Relaxed surfaces of Sr3Hf2O7 (Ccce)

Miller indices refer to the conventional cell with roughly a = 5.7 Å, b = 21.3 Å, c = 5.7 Å. A slab's termination, or an adsorbate's site, needn't be the most stable one. Unless it was free, the lattice is the bulk crystal's, which may come from another functional.

A (010) slab (8 Hf, 28 O and 12 Sr atoms), relaxed in r2SCAN+rVV10 with the first 28 atoms held:
48
Lattice="5.706 0 0 0 5.7061 0 0 0 34.3744" pbc="T T F"
O 0 1.427 11.874
Sr 2.853 1.427 11.874
Sr 0 4.28 11.874
O 2.853 4.28 11.874
O 1.723 0.297 13.93
O 3.983 2.556 13.93
O 1.13 3.15 13.93
O 4.576 5.409 13.93
Hf 0 1.427 13.963
Hf 2.853 4.28 13.963
Sr 2.853 1.427 15.883
Sr 0 4.28 15.883
O 0 1.427 16.047
O 2.853 4.28 16.047
O 2.853 1.427 18.327
O 0 4.28 18.327
Sr 0 1.427 18.492
Sr 2.853 4.28 18.492
O 1.13 0.297 20.444
Hf 2.853 1.427 20.411
O 4.576 2.556 20.444
O 1.723 3.15 20.444
Hf 0 4.28 20.411
O 3.983 5.409 20.444
Sr 0 1.427 22.501
O 2.853 1.427 22.501
O 0 4.28 22.501
Sr 2.853 4.28 22.501
O 0 1.427 7.721
O 2.853 4.28 7.721
Sr 2.853 1.427 7.876
Sr 0 4.28 7.876
O 3.943 0.336 9.802
Hf 0 1.427 9.766
O 1.763 2.517 9.802
O 4.616 3.189 9.802
Hf 2.853 4.28 9.766
O 1.09 5.37 9.802
O 4.616 0.336 24.572
Hf 2.853 1.427 24.608
O 1.09 2.517 24.572
O 3.943 3.189 24.572
Hf 0 4.28 24.608
O 1.763 5.37 24.572
Sr 0 1.427 26.498
Sr 2.853 4.28 26.498
O 2.853 1.427 26.653
O 0 4.28 26.653
